Relaxed structures from a DFT study of N(CH3)2 adsorbed on Si-terminated tetragonal MoSi2(112)

They can include metastable forms and reference structures, such as a clean host or a free molecule. Learned potentials proposed many of the starting structures, and made any amorphous part.

A slab (C2H6Mo24NSi60), relaxed in rev-vdW-DF2 with the first 48 atoms held:
93
Lattice="12.8556 0 0 -3.222 9.6417 0 0 0 25" pbc="T T F"
Si 3.178 3.18 6
Si 9.606 3.18 6
Si -0.039 6.394 6
Si 6.389 6.394 6
Si 3.172 9.608 6
Si 9.6 9.608 6
Si 5.609 2.397 6.673
Si 12.036 2.397 6.673
Si 2.392 5.611 6.673
Si 8.82 5.611 6.673
Si -0.825 8.825 6.673
Si 5.603 8.825 6.673
Mo 1.581 1.583 7.321
Mo 8.009 1.583 7.321
Mo 4.793 4.797 7.321
Mo 11.22 4.797 7.321
Mo 1.576 8.011 7.321
Mo 8.004 8.011 7.321
Si 3.982 0.769 7.968
Si 10.41 0.769 7.968
Si 0.765 3.983 7.968
Si 7.193 3.983 7.968
Si 3.977 7.197 7.968
Si 10.404 7.197 7.968
Si 3.196 3.199 8.641
Si 9.624 3.199 8.641
Si -0.02 6.413 8.641
Si 6.407 6.413 8.641
Si 3.191 9.627 8.641
Si 9.619 9.627 8.641
Mo 5.597 2.385 9.289
Mo 12.024 2.385 9.289
Mo 2.38 5.599 9.289
Mo 8.808 5.599 9.289
Mo -0.836 8.813 9.289
Mo 5.591 8.813 9.289
Si 1.57 1.571 9.937
Si 7.997 1.571 9.937
Si 4.781 4.785 9.937
Si 11.209 4.785 9.937
Si 1.564 7.999 9.937
Si 7.992 7.999 9.937
Si 4 0.787 10.609
Si 10.428 0.787 10.609
Si 0.784 4.001 10.609
Si 7.212 4.001 10.609
Si 3.995 7.215 10.609
Si 10.423 7.215 10.609
Mo 3.185 3.195 11.258
Mo 9.618 3.192 11.26
Mo -0.029 6.404 11.256
Mo 6.402 6.404 11.261
Mo 3.19 9.615 11.256
Mo 9.611 9.616 11.259
Si 5.613 2.405 11.842
Si 12.036 2.405 11.847
Si 2.391 5.621 11.844
Si 8.819 5.62 11.845
Si 5.6 8.833 11.847
Si -0.816 8.827 11.856
Si 1.595 1.56 12.744
Si 8.015 1.572 12.735
Si 4.795 4.786 12.732
Si 11.237 4.786 12.729
Si 8.012 7.997 12.724
Si 1.57 8.003 12.775
Mo 4.019 0.799 13.151
Mo 10.451 0.806 13.165
Mo 0.807 4.02 13.168
Mo 7.235 4.023 13.171
Mo -2.405 7.241 13.175
Mo 4.018 7.233 13.165
Si -0.01 6.392 13.844
Si 9.65 3.145 13.856
Si 3.21 3.154 13.855
Si 6.427 6.362 13.859
Si 3.205 9.584 13.855
Si 9.634 9.564 13.854
Si -0.581 2.279 14.317
Si 5.755 2.334 14.301
Si 9.048 5.516 14.306
Si 2.544 5.561 14.318
Si 5.811 8.731 14.317
Si -0.644 8.804 14.501
N -0.704 8.827 16.228
H 3.876 0.785 16.383
H -2.079 7.237 16.375
C 3.273 0.134 17.03
C -1.53 7.934 17.023
H 2.594 0.771 17.629
H -2.268 8.505 17.617
H -0.91 7.346 17.724
H 0.728 9.249 17.728

A slab (C2H6Mo24NSi60), relaxed in rev-vdW-DF2 with the first 48 atoms held:
93
Lattice="12.8556 0 0 -3.222 9.6417 0 0 0 25" pbc="T T F"
Si 3.178 3.18 6
Si 9.606 3.18 6
Si -0.039 6.394 6
Si 6.389 6.394 6
Si 3.172 9.608 6
Si 9.6 9.608 6
Si 5.609 2.397 6.673
Si 12.036 2.397 6.673
Si 2.392 5.611 6.673
Si 8.82 5.611 6.673
Si -0.825 8.825 6.673
Si 5.603 8.825 6.673
Mo 1.581 1.583 7.321
Mo 8.009 1.583 7.321
Mo 4.793 4.797 7.321
Mo 11.22 4.797 7.321
Mo 1.576 8.011 7.321
Mo 8.004 8.011 7.321
Si 3.982 0.769 7.968
Si 10.41 0.769 7.968
Si 0.765 3.983 7.968
Si 7.193 3.983 7.968
Si 3.977 7.197 7.968
Si 10.404 7.197 7.968
Si 3.196 3.199 8.641
Si 9.624 3.199 8.641
Si -0.02 6.413 8.641
Si 6.407 6.413 8.641
Si 3.191 9.627 8.641
Si 9.619 9.627 8.641
Mo 5.597 2.385 9.289
Mo 12.024 2.385 9.289
Mo 2.38 5.599 9.289
Mo 8.808 5.599 9.289
Mo -0.836 8.813 9.289
Mo 5.591 8.813 9.289
Si 1.57 1.571 9.937
Si 7.997 1.571 9.937
Si 4.781 4.785 9.937
Si 11.209 4.785 9.937
Si 1.564 7.999 9.937
Si 7.992 7.999 9.937
Si 4 0.787 10.609
Si 10.428 0.787 10.609
Si 0.784 4.001 10.609
Si 7.212 4.001 10.609
Si 3.995 7.215 10.609
Si 10.423 7.215 10.609
Mo 3.19 3.192 11.26
Mo 9.613 3.195 11.258
Mo -0.026 6.404 11.261
Mo 6.398 6.403 11.256
Mo 3.183 9.616 11.259
Mo 9.618 9.615 11.256
Si 5.609 2.405 11.847
Si 12.041 2.405 11.842
Si 2.391 5.62 11.845
Si 8.819 5.621 11.845
Si -0.828 8.833 11.847
Si 5.612 8.827 11.856
Si 1.587 1.573 12.735
Si 8.023 1.561 12.743
Si 4.809 4.786 12.728
Si 11.223 4.786 12.732
Si 1.584 7.997 12.724
Si 7.997 8.003 12.776
Mo 4.023 0.806 13.165
Mo 10.447 0.799 13.151
Mo 0.807 4.023 13.171
Mo 7.235 4.02 13.168
Mo -2.41 7.233 13.165
Mo 4.023 7.241 13.175
Si 6.418 6.392 13.845
Si 3.223 3.145 13.856
Si 9.637 3.154 13.855
Si -0.001 6.362 13.859
Si 3.206 9.565 13.853
Si 9.633 9.584 13.855
Si -0.674 2.335 14.301
Si 5.846 2.28 14.317
Si 2.621 5.515 14.306
Si 8.969 5.563 14.318
Si -0.617 8.731 14.317
Si 5.779 8.807 14.501
N 5.72 8.829 16.228
H 10.324 0.767 16.385
H 4.322 7.26 16.373
C 9.716 0.12 17.032
C 4.886 7.943 17.022
H 9.052 0.761 17.641
H 4.162 8.521 17.627
H 5.503 7.34 17.715
H 7.17 9.22 17.721

A slab (C2H6Mo24NSi60), relaxed in rev-vdW-DF2 with the first 48 atoms held:
93
Lattice="12.8556 0 0 -3.222 9.6417 0 0 0 25" pbc="T T F"
Si 3.178 3.18 6
Si 9.606 3.18 6
Si -0.039 6.394 6
Si 6.389 6.394 6
Si 3.172 9.608 6
Si 9.6 9.608 6
Si 5.609 2.397 6.673
Si 12.036 2.397 6.673
Si 2.392 5.611 6.673
Si 8.82 5.611 6.673
Si -0.825 8.825 6.673
Si 5.603 8.825 6.673
Mo 1.581 1.583 7.321
Mo 8.009 1.583 7.321
Mo 4.793 4.797 7.321
Mo 11.22 4.797 7.321
Mo 1.576 8.011 7.321
Mo 8.004 8.011 7.321
Si 3.982 0.769 7.968
Si 10.41 0.769 7.968
Si 0.765 3.983 7.968
Si 7.193 3.983 7.968
Si 3.977 7.197 7.968
Si 10.404 7.197 7.968
Si 3.196 3.199 8.641
Si 9.624 3.199 8.641
Si -0.02 6.413 8.641
Si 6.407 6.413 8.641
Si 3.191 9.627 8.641
Si 9.619 9.627 8.641
Mo 5.597 2.385 9.289
Mo 12.024 2.385 9.289
Mo 2.38 5.599 9.289
Mo 8.808 5.599 9.289
Mo -0.836 8.813 9.289
Mo 5.591 8.813 9.289
Si 1.57 1.571 9.937
Si 7.997 1.571 9.937
Si 4.781 4.785 9.937
Si 11.209 4.785 9.937
Si 1.564 7.999 9.937
Si 7.992 7.999 9.937
Si 4 0.787 10.609
Si 10.428 0.787 10.609
Si 0.784 4.001 10.609
Si 7.212 4.001 10.609
Si 3.995 7.215 10.609
Si 10.423 7.215 10.609
Mo 3.195 3.187 11.257
Mo 9.617 3.189 11.26
Mo -0.031 6.409 11.258
Mo 6.402 6.406 11.26
Mo 3.185 9.618 11.261
Mo 9.61 9.617 11.256
Si 5.605 2.406 11.847
Si 2.397 5.619 11.842
Si 8.82 5.619 11.847
Si -0.826 8.835 11.844
Si 5.603 8.834 11.845
Si 12.044 2.4 11.857
Si 8.017 1.57 12.723
Si 4.798 4.786 12.736
Si 11.235 4.774 12.744
Si 1.579 8 12.731
Si 8.02 8 12.729
Si 1.577 1.576 12.772
Mo 4.024 0.805 13.165
Mo 10.455 0.812 13.174
Mo 0.803 4.013 13.152
Mo 7.234 4.02 13.164
Mo -2.41 7.235 13.169
Mo 4.018 7.237 13.171
Si 9.632 9.605 13.842
Si 9.64 3.133 13.855
Si 3.21 3.155 13.857
Si -0.006 6.366 13.855
Si 6.434 6.359 13.857
Si 3.211 9.576 13.859
Si 5.818 2.303 14.317
Si 2.542 5.545 14.301
Si 9.062 5.489 14.316
Si 5.831 8.73 14.307
Si -0.667 8.771 14.318
Si -0.625 2.363 14.501
N -0.689 2.385 16.228
H 10.912 0.698 16.377
H 0.541 4.085 16.382
C 11.394 1.444 17.023
C -0.018 3.396 17.029
H 10.603 1.966 17.594
H -0.75 3.984 17.615
H 12.045 0.917 17.744
H 0.69 2.929 17.739

A slab (C2H6Mo24NSi60), relaxed in rev-vdW-DF2 with the first 48 atoms held:
93
Lattice="12.8556 0 0 -3.222 9.6417 0 0 0 25" pbc="T T F"
Si 3.178 3.18 6
Si 9.606 3.18 6
Si -0.039 6.394 6
Si 6.389 6.394 6
Si 3.172 9.608 6
Si 9.6 9.608 6
Si 5.609 2.397 6.673
Si 12.036 2.397 6.673
Si 2.392 5.611 6.673
Si 8.82 5.611 6.673
Si -0.825 8.825 6.673
Si 5.603 8.825 6.673
Mo 1.581 1.583 7.321
Mo 8.009 1.583 7.321
Mo 4.793 4.797 7.321
Mo 11.22 4.797 7.321
Mo 1.576 8.011 7.321
Mo 8.004 8.011 7.321
Si 3.982 0.769 7.968
Si 10.41 0.769 7.968
Si 0.765 3.983 7.968
Si 7.193 3.983 7.968
Si 3.977 7.197 7.968
Si 10.404 7.197 7.968
Si 3.196 3.199 8.641
Si 9.624 3.199 8.641
Si -0.02 6.413 8.641
Si 6.407 6.413 8.641
Si 3.191 9.627 8.641
Si 9.619 9.627 8.641
Mo 5.597 2.385 9.289
Mo 12.024 2.385 9.289
Mo 2.38 5.599 9.289
Mo 8.808 5.599 9.289
Mo -0.836 8.813 9.289
Mo 5.591 8.813 9.289
Si 1.57 1.571 9.937
Si 7.997 1.571 9.937
Si 4.781 4.785 9.937
Si 11.209 4.785 9.937
Si 1.564 7.999 9.937
Si 7.992 7.999 9.937
Si 4 0.787 10.609
Si 10.428 0.787 10.609
Si 0.784 4.001 10.609
Si 7.212 4.001 10.609
Si 3.995 7.215 10.609
Si 10.423 7.215 10.609
Mo 3.187 3.19 11.256
Mo 9.618 3.19 11.261
Mo -0.028 6.402 11.259
Mo 6.406 6.401 11.256
Mo 3.18 9.623 11.257
Mo 9.613 9.62 11.26
Si 5.607 2.407 11.845
Si 12.035 2.406 11.845
Si 8.816 5.62 11.847
Si -0.824 8.832 11.847
Si 5.608 8.833 11.841
Si 2.402 5.613 11.855
Si 1.598 1.573 12.728
Si 8.011 1.573 12.734
Si 11.228 4.784 12.725
Si 1.589 7.989 12.744
Si 8.009 8.001 12.735
Si 4.785 4.789 12.778
Mo 4.023 0.806 13.167
Mo 10.451 0.809 13.171
Mo 0.811 4.028 13.176
Mo 7.234 4.019 13.165
Mo -2.41 7.234 13.165
Mo 4.013 7.227 13.151
Si 3.204 3.18 13.847
Si 9.643 3.149 13.859
Si -0.006 6.354 13.851
Si 6.421 6.371 13.855
Si 3.203 9.584 13.855
Si 9.645 9.574 13.856
Si -0.591 2.302 14.306
Si 5.751 2.356 14.319
Si 9.026 5.518 14.318
Si -0.592 8.712 14.318
Si 5.745 8.765 14.301
Si 2.554 5.606 14.501
N 2.498 5.627 16.228
H 1.034 4.118 16.373
H 3.932 7.158 16.385
C 1.655 4.75 17.023
C 3.326 6.511 17.032
H 2.266 4.091 17.668
H 0.984 5.339 17.676
H 4.006 5.931 17.684
H 2.699 7.153 17.68

A slab (C2H6Mo24NSi60), relaxed in rev-vdW-DF2 with the first 48 atoms held:
93
Lattice="12.8556 0 0 -3.222 9.6417 0 0 0 25" pbc="T T F"
Si 3.178 3.18 6
Si 9.606 3.18 6
Si -0.039 6.394 6
Si 6.389 6.394 6
Si 3.172 9.608 6
Si 9.6 9.608 6
Si 5.609 2.397 6.673
Si 12.036 2.397 6.673
Si 2.392 5.611 6.673
Si 8.82 5.611 6.673
Si -0.825 8.825 6.673
Si 5.603 8.825 6.673
Mo 1.581 1.583 7.321
Mo 8.009 1.583 7.321
Mo 4.793 4.797 7.321
Mo 11.22 4.797 7.321
Mo 1.576 8.011 7.321
Mo 8.004 8.011 7.321
Si 3.982 0.769 7.968
Si 10.41 0.769 7.968
Si 0.765 3.983 7.968
Si 7.193 3.983 7.968
Si 3.977 7.197 7.968
Si 10.404 7.197 7.968
Si 3.196 3.199 8.641
Si 9.624 3.199 8.641
Si -0.02 6.413 8.641
Si 6.407 6.413 8.641
Si 3.191 9.627 8.641
Si 9.619 9.627 8.641
Mo 5.597 2.385 9.289
Mo 12.024 2.385 9.289
Mo 2.38 5.599 9.289
Mo 8.808 5.599 9.289
Mo -0.836 8.813 9.289
Mo 5.591 8.813 9.289
Si 1.57 1.571 9.937
Si 7.997 1.571 9.937
Si 4.781 4.785 9.937
Si 11.209 4.785 9.937
Si 1.564 7.999 9.937
Si 7.992 7.999 9.937
Si 4 0.787 10.609
Si 10.428 0.787 10.609
Si 0.784 4.001 10.609
Si 7.212 4.001 10.609
Si 3.995 7.215 10.609
Si 10.423 7.215 10.609
Mo 3.19 3.19 11.261
Mo 9.615 3.19 11.256
Mo -0.021 6.401 11.256
Mo 6.4 6.403 11.259
Mo 3.185 9.62 11.26
Mo 9.608 9.623 11.258
Si 5.608 2.406 11.845
Si 12.035 2.407 11.844
Si 2.388 5.62 11.847
Si -0.82 8.833 11.842
Si 5.603 8.832 11.847
Si 8.828 5.614 11.857
Si 1.584 1.572 12.732
Si 8.025 1.572 12.729
Si 4.801 4.784 12.723
Si 1.582 8 12.735
Si 8.018 7.988 12.744
Si 11.214 4.789 12.774
Mo 4.024 0.809 13.171
Mo 10.451 0.807 13.168
Mo 0.807 4.019 13.165
Mo 7.239 4.027 13.175
Mo -2.414 7.227 13.151
Mo 4.018 7.234 13.164
Si 9.635 3.179 13.844
Si 3.216 3.148 13.859
Si 6.422 6.349 13.854
Si -0.006 6.37 13.856
Si 3.217 9.573 13.856
Si 9.632 9.581 13.855
Si -0.666 2.346 14.318
Si 5.836 2.302 14.306
Si 2.6 5.517 14.317
Si 5.842 8.707 14.317
Si -0.677 8.761 14.301
Si 9.003 5.587 14.501
N 8.939 5.613 16.228
H 7.6 3.993 16.377
H 10.259 7.245 16.382
C 8.122 4.712 17.023
C 9.664 6.587 17.029
H 7.361 5.273 17.598
H 8.965 7.214 17.615
H 8.746 4.15 17.743
H 10.345 6.082 17.739
